Relaxed point defects in LiCu3P4Y8O8 (P-3m1)

Each is one defect in a periodic cell, named by the atoms that it adds and removes. Nearby atoms may have rearranged, and its site needn't be the most stable one. Unless it was free, the lattice is the bulk crystal's, which may come from another functional.

O in place of one Cu atom (Cu17Li6O49P24Y48, charge -3), loosely relaxed in r2SCAN:
144
Lattice="11.6312 6.7153 0 0 13.4305 0 0 0 14.1028" pbc="T T T"
O 9.711 7.847 0.808
O 1.804 7.925 0.825
O 5.969 7.907 0.841
O 7.768 11.193 0.825
O 1.955 14.539 0.836
O 5.812 14.528 0.848
O 9.682 14.552 0.842
O 11.629 17.897 0.808
O 3.874 4.309 0.862
O 3.901 11.212 0.981
O 11.614 11.175 0.994
O 7.823 17.9 0.994
Y 3.895 8.769 1.345
Y 0.035 2.208 1.429
Y 5.693 5.648 1.41
Y 9.733 5.63 1.409
Y 2.089 5.681 1.361
Y 7.807 8.975 1.388
Y 1.913 12.315 1.414
Y 5.879 12.341 1.445
Y 9.679 12.33 1.45
Y 11.582 15.688 1.384
Y 7.699 15.634 1.5
Y 3.938 15.618 1.558
Li 3.938 11.109 2.986
Li 0.079 4.493 3.123
Li 7.81 4.566 3.086
Cu 3.848 4.51 3.543
P 0.044 6.742 3.546
P 3.861 6.745 3.495
P 11.556 6.678 3.489
Cu 5.824 7.831 3.521
Cu 1.947 7.911 3.52
Cu 9.694 7.887 3.544
Cu 7.787 11.182 3.545
P 7.718 13.432 3.506
Cu 9.698 14.514 3.547
O 4.689 14.704 3.498
Cu 11.608 17.878 3.546
P 1.968 3.266 3.557
P 5.893 3.569 3.551
P 7.788 6.771 3.563
P 1.956 10.144 3.567
P 5.854 10.057 3.559
P 9.74 10.104 3.556
P 3.772 13.295 3.593
Cu 1.841 14.432 3.593
P 9.69 16.76 3.557
Y 3.961 15.65 5.477
Y 0.013 2.263 5.646
Y 1.939 5.596 5.631
Y 5.86 5.586 5.592
Y 9.672 5.589 5.636
Y 3.895 8.977 5.638
Y 7.76 8.951 5.625
Y 5.814 12.297 5.606
Y 9.718 12.305 5.619
Y 7.705 15.676 5.554
Y 11.628 15.663 5.631
Y 1.952 12.282 5.679
O 0.016 4.486 6.205
O 3.881 4.488 6.174
O 1.947 7.842 6.214
O 5.822 7.845 6.215
O 9.706 7.838 6.221
O 3.886 11.174 6.236
O 7.772 11.188 6.209
O 1.908 14.53 6.207
O 5.824 14.514 6.172
O 9.694 14.543 6.194
O 7.773 17.91 6.205
O 11.62 17.899 6.229
O 3.899 15.665 7.85
O 1.955 5.601 7.889
O 5.823 5.588 7.889
O 0.002 8.943 7.904
O 3.885 8.939 7.907
O 7.759 8.948 7.905
O 11.629 8.963 7.907
O 1.942 12.305 7.926
O 5.833 12.308 7.886
O 9.695 12.309 7.896
O 7.748 15.657 7.859
O 9.7 19.028 7.907
Y 3.89 4.439 8.436
Y 5.793 14.563 8.436
Y 1.983 1.148 8.452
Y 0.013 4.482 8.48
Y 1.933 7.841 8.481
Y 5.835 7.831 8.476
Y 9.675 7.842 8.481
Y -0.001 11.162 8.489
Y 3.894 11.185 8.492
Y 7.757 11.166 8.472
Y 9.703 14.556 8.454
Y 7.753 17.894 8.464
P 1.942 3.353 10.528
P 0.006 6.697 10.548
P 5.818 10.085 10.545
P 3.884 13.442 10.543
P 5.833 16.782 10.532
P 9.702 16.776 10.547
Cu 0.006 2.24 10.555
Cu 1.948 5.583 10.579
Cu 5.828 5.578 10.57
P 3.888 6.706 10.61
P 7.757 6.7 10.559
Cu 3.89 8.955 10.591
P 1.95 10.075 10.56
P 9.691 10.068 10.558
Cu 1.956 12.315 10.552
Cu 5.82 12.324 10.564
Cu 9.7 12.304 10.558
P 0.007 13.429 10.606
P 7.762 13.431 10.607
Cu 7.763 15.666 10.557
Cu 9.697 19.016 10.564
Li 3.891 2.268 10.984
Li 0.025 8.927 10.98
Li 7.73 8.935 10.987
Y 5.695 7.727 12.737
Y 2.082 7.751 12.72
Y 9.728 7.824 12.666
Y 0.018 11.213 12.665
Y 3.895 11.238 12.722
Y 7.76 11.221 12.676
Y 11.598 11.17 12.719
Y 5.834 14.549 12.703
Y 9.658 14.533 12.698
Y 1.946 14.551 12.698
Y 7.803 17.875 12.732
Y 3.89 4.606 12.755
O 7.796 8.975 13.112
O 3.895 15.643 13.09
O 11.583 15.682 13.114
O 3.894 9.102 13.245
O 0.019 2.245 13.279
O 1.812 5.514 13.256
O 5.958 5.49 13.278
O 1.955 12.309 13.272
O 5.832 12.314 13.29
O 9.7 12.311 13.289
O 7.747 15.671 13.315
O 9.709 19.028 13.266

O in place of one Cu atom (Cu17Li6O49P24Y48, charge -2, atomic moments summing to 0.6 μB), loosely relaxed in r2SCAN:
144
Lattice="11.6312 6.7153 0 0 13.4305 0 0 0 14.1028" pbc="T T T"
O 1.849 7.898 0.817
O 5.924 7.885 0.826
O 9.7 7.851 0.805
O -0.001 11.173 0.804
O 7.768 11.182 0.824
O 1.959 14.542 0.831
O 5.801 14.534 0.849
O 9.699 14.552 0.838
O 3.878 4.361 0.853
O 0.007 4.472 0.999
O 3.899 11.184 0.984
O 7.801 17.913 0.997
Y 0.031 2.208 1.426
Y 5.747 5.623 1.433
Y 9.733 5.627 1.407
Y 2.041 5.651 1.39
Y 3.897 8.831 1.369
Y 7.79 8.965 1.394
Y 1.91 12.316 1.412
Y 5.881 12.341 1.444
Y 9.68 12.326 1.446
Y 11.601 15.679 1.388
Y 7.708 15.627 1.497
Y 3.936 15.636 1.561
Li 3.938 11.127 3.011
Li 0.066 4.485 3.146
Li 7.823 4.557 3.103
P 5.896 3.567 3.547
P 0.048 6.74 3.542
P 3.863 6.747 3.487
P 11.555 6.678 3.483
Cu 5.822 7.83 3.529
Cu 1.95 7.91 3.528
Cu 9.693 7.884 3.541
P 9.732 10.099 3.549
Cu 7.783 11.183 3.542
P 7.719 13.434 3.498
Cu 9.702 14.51 3.544
O 4.686 14.702 3.494
P 9.698 16.755 3.549
Cu 11.61 17.879 3.542
P 1.969 3.272 3.551
Cu 3.852 4.513 3.553
P 7.786 6.769 3.552
P 1.956 10.143 3.561
P 5.851 10.058 3.551
P 3.768 13.305 3.586
Cu 1.837 14.437 3.59
Y 3.957 15.648 5.483
Y 0.01 2.262 5.648
Y 1.939 5.595 5.635
Y 5.862 5.588 5.598
Y 9.675 5.588 5.637
Y 3.893 8.979 5.642
Y 7.763 8.951 5.628
Y 5.813 12.302 5.609
Y 9.713 12.301 5.622
Y 7.713 15.674 5.56
Y 11.627 15.667 5.633
Y 1.953 12.285 5.68
O 1.906 1.1 6.206
O 0.015 4.487 6.202
O 3.883 4.489 6.173
O 1.946 7.842 6.211
O 5.822 7.847 6.211
O 9.706 7.836 6.219
O 3.886 11.174 6.233
O 7.767 11.188 6.206
O 5.823 14.518 6.168
O 9.697 14.54 6.192
O 7.774 17.91 6.201
O 11.622 17.901 6.228
O 0 2.248 7.91
O 1.955 5.602 7.894
O 5.822 5.589 7.894
O 3.885 8.936 7.911
O 7.761 8.951 7.909
O 1.943 12.305 7.928
O 5.831 12.307 7.891
O 9.696 12.309 7.899
O 3.899 15.662 7.856
O 7.748 15.659 7.864
O 11.628 15.66 7.909
O 9.701 19.03 7.909
Y 3.89 4.436 8.433
Y 5.798 14.561 8.433
Y 1.981 1.146 8.451
Y 0.013 4.483 8.477
Y 1.928 7.843 8.477
Y 5.84 7.831 8.472
Y 9.679 7.842 8.479
Y -0.001 11.165 8.487
Y 3.895 11.184 8.488
Y 7.757 11.171 8.469
Y 9.697 14.556 8.452
Y 7.754 17.896 8.46
P 1.945 3.354 10.54
P 3.885 13.432 10.55
P 5.83 16.784 10.541
Cu 0.01 2.24 10.557
Cu 1.951 5.585 10.571
Cu 5.826 5.58 10.564
P 0.007 6.699 10.556
P 3.887 6.706 10.617
P 7.756 6.702 10.564
Cu 3.888 8.952 10.58
P 1.949 10.073 10.566
P 5.817 10.081 10.554
P 9.7 10.074 10.563
Cu 1.954 12.312 10.555
Cu 5.823 12.32 10.566
Cu 9.702 12.308 10.561
P 0.008 13.43 10.613
P 7.761 13.431 10.616
Cu 7.759 15.665 10.561
P 9.692 16.782 10.556
Cu 9.696 19.02 10.566
Li 3.891 2.251 10.968
Li 0.01 8.936 10.959
Li 7.746 8.944 10.964
Y 3.891 4.545 12.731
Y 2.022 7.784 12.694
Y 5.75 7.763 12.707
Y 9.729 7.825 12.667
Y 0.014 11.217 12.664
Y 3.895 11.213 12.716
Y 7.761 11.222 12.68
Y 11.619 11.181 12.714
Y 1.943 14.547 12.696
Y 5.838 14.544 12.703
Y 9.654 14.533 12.698
Y 7.782 17.886 12.728
O 7.777 8.964 13.106
O 3.896 15.655 13.088
O 11.606 15.67 13.107
O 0.02 2.257 13.28
O 1.861 5.542 13.269
O 5.911 5.522 13.285
O 3.891 9.044 13.253
O 1.965 12.301 13.273
O 5.82 12.306 13.292
O 9.712 12.304 13.289
O 7.744 15.68 13.316
O 9.698 19.026 13.267

P in place of one Li atom (Cu18Li5O48P25Y48, charge +2), relaxed in r2SCAN:
144
Lattice="11.6312 6.7153 0 0 13.4305 0 0 0 14.1028" pbc="T T T"
O 11.629 11.191 0.712
O 1.949 1.132 0.803
O 3.868 4.461 0.805
O 1.916 7.827 0.809
O 5.819 7.835 0.822
O 9.686 7.857 0.808
O 0.001 11.188 0.822
O 7.764 11.177 0.808
O 5.817 14.548 0.824
O 9.709 14.549 0.807
O 7.756 4.482 0.994
O 3.874 11.186 0.995
Y 0.007 2.264 1.318
Y 1.916 5.575 1.318
Y 7.74 8.946 1.332
Y -0.001 8.969 1.332
Y 9.713 12.299 1.314
Y 3.895 15.658 1.333
Y 5.783 5.599 1.405
Y 9.715 5.627 1.408
Y 3.862 8.918 1.407
Y 1.92 12.335 1.405
Y 5.844 12.313 1.408
Y 7.766 15.644 1.407
Li 7.757 4.484 3.284
Li 3.874 11.185 3.284
P 1.931 3.359 3.446
Cu 1.888 1.172 3.542
P 5.744 3.361 3.533
Cu 3.801 4.491 3.539
P 3.888 6.719 3.51
P 7.815 6.794 3.536
Cu 1.895 7.735 3.539
Cu 5.823 7.837 3.531
Cu 9.759 7.922 3.543
P 1.902 9.984 3.536
P 5.908 10.079 3.535
P 9.75 10.12 3.456
Cu 0 11.183 3.53
Cu 7.838 11.208 3.535
P 0.001 13.419 3.511
P 7.748 13.433 3.519
P 11.616 13.37 3.454
P 3.838 13.492 3.533
Cu 9.715 14.472 3.535
Cu 5.809 14.553 3.531
P 9.731 16.708 3.535
P 0.026 4.468 3.638
Y 5.817 12.298 5.65
Y 7.765 15.674 5.65
Y 5.812 5.584 5.651
Y 9.687 5.606 5.65
Y 7.729 8.94 5.69
Y 3.864 8.951 5.65
Y 1.948 12.317 5.652
Y 3.904 15.653 5.685
Y 11.63 15.696 5.689
Y 0.003 2.264 5.769
Y 1.915 5.578 5.769
Y 9.703 12.303 5.77
O 1.936 1.148 6.223
O 3.849 4.463 6.222
O 7.755 4.481 6.158
O 1.91 7.811 6.222
O 5.807 7.828 6.214
O 9.698 7.868 6.222
O 0.001 11.202 6.214
O 3.875 11.186 6.158
O 7.779 11.178 6.226
O 5.826 14.543 6.213
O 9.716 14.533 6.227
O 11.623 11.193 6.436
O 5.815 5.586 7.891
O 9.684 5.604 7.891
O 7.734 8.941 7.938
O 0 8.974 7.937
O 3.865 8.955 7.89
O 1.946 12.314 7.892
O 5.812 12.301 7.892
O 3.895 15.658 7.936
O 7.759 15.676 7.892
O 0.002 2.192 7.971
O 1.975 5.615 7.972
O 9.648 12.337 7.974
Y 3.89 4.453 8.508
Y 7.754 4.478 8.467
Y 5.813 7.834 8.491
Y 9.665 7.834 8.509
Y 1.924 7.856 8.509
Y 3.875 11.19 8.467
Y 7.736 11.169 8.51
Y 1.966 14.547 8.509
Y 5.813 14.55 8.489
Y 9.701 14.577 8.511
Y 11.629 17.907 8.49
Y 11.626 11.192 8.606
P 1.936 3.357 10.572
P 5.824 3.37 10.567
Cu 1.954 5.607 10.569
Cu 5.826 5.596 10.569
P 3.891 6.725 10.608
P 7.753 6.7 10.569
Cu 11.629 8.933 10.57
Cu 3.879 8.962 10.57
P 1.95 10.078 10.569
P 5.799 10.082 10.568
P 9.689 10.074 10.573
Cu 1.943 12.3 10.569
Cu 5.803 12.312 10.569
Cu 9.673 12.321 10.572
P 3.87 13.414 10.568
P 7.733 13.441 10.609
P 11.626 13.431 10.572
Cu 7.746 15.679 10.569
P 9.675 16.795 10.569
Cu 9.686 19.02 10.57
P 11.628 20.126 10.608
Li 7.742 8.948 10.849
Li 3.887 15.662 10.849
Li 11.629 15.681 10.85
Y 11.629 11.192 12.592
Y 3.889 4.501 12.651
Y 7.753 4.479 12.698
Y 1.964 7.83 12.652
Y 5.783 7.818 12.667
Y 9.708 7.812 12.652
Y 3.875 11.19 12.698
Y 7.736 11.217 12.653
Y 1.924 14.523 12.65
Y 5.843 14.533 12.667
Y 9.66 14.552 12.652
Y 11.628 17.942 12.667
O 7.74 8.946 13.129
O -0.001 8.968 13.128
O 3.89 15.661 13.127
O 0.002 2.218 13.214
O 1.954 5.603 13.214
O 9.672 12.323 13.212
O 5.836 5.584 13.28
O 9.67 5.587 13.282
O 3.873 8.975 13.281
O 1.96 12.295 13.28
O 5.791 12.298 13.281
O 7.751 15.697 13.281

P in place of one Li atom (Cu18Li5O48P25Y48, charge -2), loosely relaxed in r2SCAN:
144
Lattice="11.6312 6.7153 0 0 13.4305 0 0 0 14.1028" pbc="T T T"
O 11.622 11.147 0.722
O 5.834 7.836 0.82
O 9.672 7.814 0.826
O 1.939 7.896 0.792
O 0.002 11.215 0.792
O 7.758 11.161 0.843
O 1.964 14.529 0.831
O 5.8 14.547 0.822
O 9.694 14.61 0.793
O 3.872 4.443 0.852
O 3.902 11.179 0.955
O 7.736 17.895 0.953
Y 0.003 8.996 1.334
Y 3.853 2.229 1.435
Y 5.763 5.601 1.436
Y 3.889 8.918 1.399
Y 7.782 8.939 1.432
Y 1.929 12.313 1.428
Y 5.87 12.315 1.426
Y 7.746 15.637 1.402
Y 9.709 19.027 1.423
Y 0 2.266 1.465
Y 1.83 5.553 1.529
Y 9.773 12.27 1.508
Li 7.708 4.469 3.214
Li 3.934 11.183 3.208
P 1.978 3.214 3.523
Cu 3.839 4.448 3.536
P 3.866 6.696 3.502
P 7.694 6.675 3.548
P 0.021 7.245 3.464
Cu 9.651 7.714 3.534
Cu 5.797 7.831 3.537
Cu 2.06 7.966 3.535
P 9.67 9.913 3.523
P 5.853 10.057 3.544
Cu 0.008 11.182 3.532
Cu 7.808 11.162 3.537
P 0.007 13.405 3.502
P 7.786 13.415 3.506
Cu 1.981 14.44 3.533
Cu 5.838 14.54 3.539
Cu 9.598 14.692 3.53
P 5.793 16.767 3.542
P 1.973 10.165 3.552
P 11.551 11.854 3.559
P 3.938 13.392 3.55
P 9.671 16.89 3.551
Y -0.001 2.24 5.622
Y 1.854 5.544 5.572
Y 5.81 5.577 5.625
Y 7.773 8.932 5.612
Y 1.971 12.288 5.634
Y 5.82 12.291 5.632
Y 9.746 12.265 5.592
Y 3.86 15.652 5.609
Y 7.749 15.682 5.648
Y 9.667 19 5.639
Y 0.003 8.999 5.669
Y 3.888 8.965 5.652
O 3.866 4.463 6.191
O 5.815 7.828 6.215
O 9.688 7.803 6.214
O 1.937 7.856 6.223
O 0.002 11.218 6.24
O 3.899 11.177 6.216
O 7.757 11.174 6.201
O 1.945 14.522 6.21
O 5.819 14.542 6.213
O 9.698 14.573 6.225
O 7.737 17.895 6.213
O 11.622 11.126 6.353
O 0.001 2.17 7.918
O 1.943 5.595 7.899
O 5.804 5.591 7.899
O 3.887 8.946 7.913
O 7.76 8.941 7.915
O 0.002 8.962 7.947
O 1.954 12.296 7.914
O 5.826 12.307 7.902
O 9.677 12.316 7.918
O 3.87 15.662 7.912
O 7.741 15.66 7.911
O 9.677 19.012 7.915
Y 3.861 4.461 8.449
Y 1.928 7.824 8.465
Y 5.833 7.835 8.471
Y 9.679 7.827 8.471
Y 3.888 11.185 8.483
Y 7.764 11.171 8.459
Y 11.627 11.173 8.519
Y 1.954 14.542 8.469
Y 9.702 14.547 8.469
Y 5.793 14.552 8.471
Y 7.741 17.897 8.48
Y 11.63 17.895 8.492
P 1.927 3.352 10.565
P 5.813 3.358 10.564
Cu 1.942 5.589 10.565
Cu 5.808 5.584 10.571
Cu 9.681 5.591 10.571
P 3.876 6.709 10.608
P 7.741 6.699 10.572
Cu 3.882 8.947 10.57
Cu 11.63 8.933 10.569
P 1.953 10.076 10.569
P 5.812 10.071 10.565
P 9.698 10.067 10.567
Cu 1.95 12.307 10.571
Cu 5.82 12.302 10.572
Cu 9.687 12.305 10.564
P 3.882 13.418 10.572
P 7.747 13.427 10.608
P 11.628 13.416 10.564
Cu 7.744 15.665 10.569
P 9.674 16.788 10.568
P 11.629 20.128 10.611
Li 3.871 2.238 10.872
Li 0 8.949 10.859
Li 7.758 8.95 10.87
Y 3.849 4.508 12.72
Y 7.738 4.471 12.702
Y 1.968 7.805 12.683
Y 5.806 7.817 12.681
Y 9.719 7.814 12.693
Y 3.891 11.188 12.7
Y 7.776 11.219 12.707
Y 11.627 11.184 12.653
Y 1.912 14.527 12.697
Y 5.819 14.534 12.68
Y 9.66 14.526 12.68
Y 11.63 17.938 12.657
O 3.865 2.236 13.137
O 7.764 8.948 13.136
O 0.001 8.963 13.098
O 0.001 2.188 13.269
O 1.935 5.601 13.285
O 5.817 5.585 13.283
O 3.905 8.97 13.258
O 1.971 12.286 13.27
O 5.813 12.3 13.28
O 9.686 12.32 13.266
O 7.723 15.684 13.26
O 9.66 19.003 13.269

P in place of one Li atom (Cu18Li5O48P25Y48, charge -1, atomic moments summing to 0.6 μB), relaxed in r2SCAN:
144
Lattice="11.6312 6.7153 0 0 13.4305 0 0 0 14.1028" pbc="T T T"
O 0.004 4.425 0.701
O 3.857 4.45 0.84
O 5.83 7.835 0.822
O 9.673 7.822 0.824
O 1.937 7.878 0.799
O 0.002 11.209 0.803
O 7.768 11.162 0.839
O 1.954 14.551 0.829
O 5.803 14.55 0.823
O 9.705 14.586 0.804
O 3.9 11.189 0.966
O 7.737 17.892 0.964
Y 0.006 8.988 1.344
Y 5.765 5.602 1.431
Y 3.888 8.924 1.406
Y 7.77 8.938 1.418
Y 11.621 8.976 1.424
Y 1.925 12.324 1.428
Y 5.872 12.318 1.421
Y 7.756 15.629 1.406
Y 3.866 15.66 1.412
Y 9.707 19.029 1.422
Y 1.854 5.571 1.458
Y 9.773 12.269 1.463
Li 7.714 4.46 3.211
Li 3.919 11.204 3.208
P 1.939 3.283 3.522
P 5.773 3.344 3.541
Cu 3.82 4.457 3.534
P 3.875 6.701 3.501
P 7.714 6.685 3.547
P 0.041 7.148 3.473
Cu 9.661 7.737 3.535
Cu 5.806 7.83 3.537
Cu 2.053 7.948 3.543
P 9.662 9.935 3.522
P 5.847 10.064 3.543
Cu 7.803 11.164 3.535
P 11.576 11.715 3.549
P 0.001 13.409 3.502
P 3.903 13.437 3.544
P 7.776 13.412 3.506
Cu 1.943 14.503 3.534
Cu 5.833 14.543 3.537
Cu 9.628 14.629 3.538
P 9.679 16.841 3.548
Cu 11.63 17.895 3.532
P 1.963 10.149 3.55
Y 1.875 5.563 5.632
Y 5.812 5.58 5.628
Y 7.763 8.931 5.623
Y 3.887 8.971 5.65
Y 1.965 12.297 5.634
Y 5.823 12.298 5.635
Y 9.746 12.265 5.629
Y 3.87 15.655 5.627
Y 7.755 15.675 5.646
Y 9.666 19.001 5.64
Y 0.006 8.995 5.665
Y 11.621 8.954 5.66
O 3.857 4.467 6.201
O 1.935 7.845 6.222
O 5.812 7.83 6.213
O 9.688 7.81 6.217
O 0.001 11.216 6.232
O 3.898 11.188 6.206
O 7.765 11.176 6.204
O 1.939 14.539 6.212
O 5.818 14.546 6.212
O 9.706 14.555 6.219
O 7.736 17.892 6.205
O 0.001 4.411 6.37
O 1.948 5.604 7.916
O 5.804 5.588 7.897
O 7.755 8.944 7.917
O 11.625 8.886 7.933
O 0.001 8.962 7.939
O 3.886 8.951 7.908
O 1.952 12.303 7.907
O 5.825 12.307 7.899
O 9.681 12.313 7.921
O 3.876 15.662 7.915
O 7.748 15.661 7.905
O 9.678 19.01 7.909
Y -0.001 4.458 8.539
Y 3.866 4.459 8.465
Y 1.928 7.838 8.475
Y 5.832 7.834 8.474
Y 9.67 7.822 8.48
Y 0.001 11.18 8.489
Y 3.884 11.187 8.479
Y 7.76 11.173 8.467
Y 1.953 14.544 8.477
Y 9.703 14.547 8.473
Y 5.8 14.551 8.475
Y 7.743 17.899 8.478
P 1.93 3.352 10.566
P 5.816 3.359 10.566
Cu 1.946 5.595 10.564
Cu 5.813 5.586 10.571
P 3.881 6.714 10.608
P 7.744 6.698 10.573
Cu 11.629 8.93 10.567
Cu 3.883 8.951 10.57
P 1.952 10.075 10.571
P 5.811 10.074 10.565
P 9.695 10.068 10.567
Cu 1.949 12.304 10.57
Cu 5.817 12.304 10.571
Cu 9.685 12.308 10.562
P 3.88 13.417 10.571
P 7.746 13.428 10.608
P 11.628 13.419 10.564
Cu 7.747 15.665 10.57
P 9.676 16.786 10.569
Cu 9.682 19.017 10.571
P 11.629 20.124 10.611
Li 3.875 2.236 10.875
Li 7.754 8.949 10.872
Li 0 8.951 10.87
Y -0.001 4.467 12.627
Y 3.857 4.507 12.7
Y 7.741 4.471 12.703
Y 1.97 7.816 12.676
Y 5.803 7.816 12.681
Y 9.713 7.807 12.683
Y 0 11.223 12.664
Y 3.886 11.19 12.702
Y 7.772 11.22 12.697
Y 1.911 14.528 12.687
Y 5.83 14.533 12.678
Y 9.662 14.524 12.679
O 3.873 2.235 13.137
O 7.759 8.949 13.136
O 0 8.961 13.108
O 1.941 5.607 13.265
O 5.818 5.58 13.285
O 11.626 8.903 13.252
O 3.9 8.975 13.267
O 1.969 12.295 13.278
O 5.811 12.298 13.281
O 9.691 12.314 13.261
O 7.735 15.684 13.269
O 9.661 19.002 13.275

P in place of one Y atom (Cu18Li6O48P25Y47, charge -2), loosely relaxed in r2SCAN:
144
Lattice="11.6312 6.7153 0 0 13.4305 0 0 0 14.1028" pbc="T T T"
O 6.995 10.66 0.592
O 9.771 15.477 0.592
O 3.877 4.465 0.837
O 2.005 7.828 0.845
O 5.83 7.752 0.819
O 9.73 7.778 0.844
O 0.079 11.217 0.82
O 1.95 14.554 0.836
O 5.674 14.628 0.838
O 0.173 4.375 0.876
O 7.752 4.526 0.975
O 3.833 11.169 0.974
Y 3.832 2.265 1.415
Y 5.789 5.574 1.419
Y 7.744 8.837 1.359
Y 3.933 8.924 1.406
Y 0.092 9.018 1.359
Y 1.942 12.344 1.419
Y 5.834 12.353 1.369
Y 7.724 15.632 1.369
Y 9.747 18.99 1.406
Y 0.017 2.261 1.459
Y 1.926 5.568 1.46
P 8.576 12.956 1.681
Li 10.603 11.785 2.147
Li 3.941 11.179 3.206
Li 7.797 17.858 3.204
Cu 7.906 11.211 3.272
Cu 9.753 14.409 3.275
P 3.922 6.719 3.536
P 0.018 13.388 3.537
P 1.919 3.368 3.574
Cu 3.887 4.46 3.578
P 0.086 6.679 3.622
P 7.78 6.692 3.559
Cu 1.986 7.828 3.563
Cu 5.867 7.848 3.573
Cu 9.723 7.796 3.564
P 9.764 10.014 3.618
P 1.97 10.061 3.558
P 5.919 10.094 3.619
Cu 0.014 11.14 3.574
P 3.883 13.435 3.56
P 7.714 13.453 3.645
Cu 5.82 14.547 3.569
Cu 1.957 14.551 3.577
P 9.725 16.687 3.62
P 5.815 16.779 3.562
Y 1.919 5.567 5.649
Y 7.808 8.985 5.641
Y 11.628 15.606 5.641
Y 0.014 2.268 5.651
Y 5.851 5.586 5.661
Y 3.908 8.956 5.675
Y 5.831 12.25 5.681
Y 1.963 12.284 5.661
Y 9.76 12.27 5.658
Y 3.891 15.66 5.655
Y 7.814 15.685 5.681
Y 9.705 18.996 5.673
O 3.904 4.461 6.216
O 1.985 7.834 6.242
O 5.848 7.821 6.218
O 9.715 7.792 6.242
O 0.027 11.17 6.218
O 3.887 11.179 6.215
O 1.965 14.533 6.217
O 5.855 14.526 6.2
O 7.771 17.904 6.216
O 0.027 4.46 6.257
O 7.784 11.192 6.257
O 9.705 14.52 6.256
O 0.022 2.213 7.912
O 1.969 5.586 7.911
O 5.828 5.591 7.906
O 0.013 8.932 7.917
O 3.928 8.949 7.925
O 7.777 8.951 7.917
O 1.948 12.301 7.906
O 5.823 12.291 7.916
O 9.722 12.294 7.902
O 3.896 15.656 7.916
O 7.773 15.671 7.916
O 9.721 18.984 7.924
Y 0 4.474 8.524
Y 3.889 4.454 8.479
Y 1.937 7.83 8.49
Y 5.874 7.838 8.481
Y 9.693 7.837 8.491
Y 0.025 11.136 8.48
Y 3.892 11.188 8.495
Y 7.804 11.179 8.519
Y 1.964 14.548 8.48
Y 5.831 14.539 8.479
Y 9.726 14.512 8.518
Y 7.764 17.894 8.495
P 5.819 3.359 10.536
P 0.015 6.7 10.534
P 7.773 6.674 10.523
P 1.982 10.075 10.524
P 9.712 10.066 10.536
P 3.876 13.424 10.537
Cu 0.007 2.227 10.58
P 1.929 3.361 10.556
Cu 1.951 5.592 10.58
Cu 5.831 5.585 10.57
P 3.899 6.709 10.605
Cu 3.914 8.95 10.56
P 5.848 10.07 10.604
Cu 1.954 12.302 10.571
Cu 5.816 12.309 10.587
P 0.015 13.412 10.604
P 7.752 13.43 10.567
Cu 7.755 15.668 10.587
P 9.71 16.758 10.605
Cu 9.713 18.994 10.56
Cu 9.701 12.306 10.748
Li 3.866 2.243 10.831
Li 0.051 8.927 10.983
Li 7.801 8.92 10.983
Y 1.903 1.109 12.675
Y 3.868 4.506 12.676
Y 2.038 7.789 12.685
Y 5.821 7.802 12.667
Y 9.78 7.768 12.685
Y 0.03 11.202 12.668
Y 3.9 11.189 12.704
Y 5.765 14.578 12.674
Y 7.765 17.887 12.706
Y 7.708 11.213 12.75
Y 11.602 11.208 12.764
Y 9.649 14.578 12.752
O 7.843 8.782 13.044
O 0.192 8.959 13.043
O 3.811 2.273 13.118
O 9.67 12.324 13.084
O 5.708 12.424 13.214
O 7.601 15.703 13.213
O 0.004 2.218 13.272
O 1.958 5.6 13.272
O 5.836 5.556 13.262
O 3.926 8.965 13.278
O 1.985 12.311 13.263
O 9.706 18.976 13.278
